Relaxed structures from a DFT study of atomic Al adsorbed on Mo(321)

They can include metastable forms and reference structures, such as a clean host or a free molecule. Learned potentials proposed many of the starting structures, and made any amorphous part.

A slab (AlMo66), relaxed in rev-vdW-DF2 with the first 30 atoms held:
67
Lattice="9.9571 0 0 -1.9914 11.1768 0 0 0 22.5" pbc="T T F"
Mo 0 0 6
Mo 7.966 1.863 6
Mo 5.974 3.726 6
Mo 3.983 5.588 6
Mo 1.991 7.451 6
Mo 0 9.314 6
Mo 2.987 0.532 6.841
Mo 0.996 2.395 6.841
Mo 8.961 4.258 6.841
Mo 6.97 6.121 6.841
Mo 4.978 7.983 6.841
Mo 2.987 9.846 6.841
Mo 5.974 1.065 7.683
Mo 3.983 2.927 7.683
Mo 1.991 4.79 7.683
Mo 0 6.653 7.683
Mo 7.966 8.516 7.683
Mo 5.974 10.379 7.683
Mo 8.961 1.597 8.525
Mo 6.97 3.46 8.525
Mo 4.978 5.322 8.525
Mo 2.987 7.185 8.525
Mo 0.996 9.048 8.525
Mo -0.996 10.911 8.525
Mo 3.983 0.266 9.366
Mo 1.991 2.129 9.366
Mo 0 3.992 9.366
Mo 7.966 5.854 9.366
Mo 5.974 7.717 9.366
Mo 3.983 9.58 9.366
Mo 6.986 0.792 10.203
Mo 4.996 2.654 10.218
Mo 3.003 4.522 10.213
Mo 1.015 6.382 10.22
Mo -0.978 8.243 10.228
Mo 6.992 10.096 10.212
Mo 0.042 1.303 11.056
Mo 8.005 3.178 11.061
Mo 6.014 5.035 11.066
Mo 4.02 6.899 11.072
Mo 2.033 8.759 11.071
Mo 0.034 10.618 11.072
Mo 3.031 1.851 11.893
Mo 1.032 3.703 11.919
Mo -0.96 5.56 11.917
Mo 7.01 7.427 11.911
Mo 5.014 9.288 11.904
Mo 3.004 11.163 11.893
Mo 7.942 0.536 12.667
Mo 5.975 2.4 12.75
Mo 3.994 4.26 12.772
Mo 2.007 6.12 12.773
Mo 0.026 7.969 12.787
Mo 8 9.827 12.828
Mo 0.997 1.079 13.506
Mo 8.928 2.917 13.527
Mo 6.944 4.8 13.481
Mo 4.935 6.659 13.482
Mo 2.971 8.555 13.496
Mo 0.998 10.394 13.491
Mo 3.989 1.579 14.21
Mo 1.964 3.445 14.229
Mo -0.021 5.298 14.226
Mo 7.927 7.162 14.242
Mo 5.956 9.012 14.257
Mo 4.046 10.923 14.254
Al 8.946 0.226 15.061

A slab (AlMo66), relaxed in rev-vdW-DF2 with the first 30 atoms held:
67
Lattice="9.9571 0 0 -1.9914 11.1768 0 0 0 22.5" pbc="T T F"
Mo 0 0 6
Mo 7.966 1.863 6
Mo 5.974 3.726 6
Mo 3.983 5.588 6
Mo 1.991 7.451 6
Mo 0 9.314 6
Mo 2.987 0.532 6.841
Mo 0.996 2.395 6.841
Mo 8.961 4.258 6.841
Mo 6.97 6.121 6.841
Mo 4.978 7.983 6.841
Mo 2.987 9.846 6.841
Mo 5.974 1.065 7.683
Mo 3.983 2.927 7.683
Mo 1.991 4.79 7.683
Mo 0 6.653 7.683
Mo 7.966 8.516 7.683
Mo 5.974 10.379 7.683
Mo 8.961 1.597 8.525
Mo 6.97 3.46 8.525
Mo 4.978 5.322 8.525
Mo 2.987 7.185 8.525
Mo 0.996 9.048 8.525
Mo -0.996 10.911 8.525
Mo 3.983 0.266 9.366
Mo 1.991 2.129 9.366
Mo 0 3.992 9.366
Mo 7.966 5.854 9.366
Mo 5.974 7.717 9.366
Mo 3.983 9.58 9.366
Mo 6.988 0.79 10.217
Mo 5 2.659 10.219
Mo 3.012 4.516 10.217
Mo 1.017 6.38 10.218
Mo -0.975 8.242 10.217
Mo 6.99 10.106 10.211
Mo 0.035 1.307 11.07
Mo 8.004 3.171 11.07
Mo 6.009 5.034 11.077
Mo 4.019 6.888 11.065
Mo 2.03 8.759 11.058
Mo 0.039 10.621 11.068
Mo 3.029 1.844 11.905
Mo 1.037 3.704 11.907
Mo -0.959 5.564 11.907
Mo 7.011 7.428 11.9
Mo 5.016 9.296 11.904
Mo 3.016 11.167 11.895
Mo 7.987 0.53 12.769
Mo 6 2.364 12.781
Mo 4.008 4.238 12.786
Mo 2.011 6.095 12.761
Mo 0.02 7.963 12.759
Mo 7.999 9.831 12.767
Mo 0.965 1.091 13.486
Mo 8.926 2.951 13.49
Mo 6.938 4.802 13.486
Mo 4.951 6.665 13.53
Mo 2.941 8.537 13.473
Mo 0.964 10.412 13.477
Mo 3.964 1.568 14.233
Mo 1.968 3.416 14.228
Mo -0.018 5.285 14.216
Mo 7.939 7.174 14.225
Mo 6.009 9.068 14.247
Mo 3.966 10.851 14.259
Al 4.104 8.205 15.767
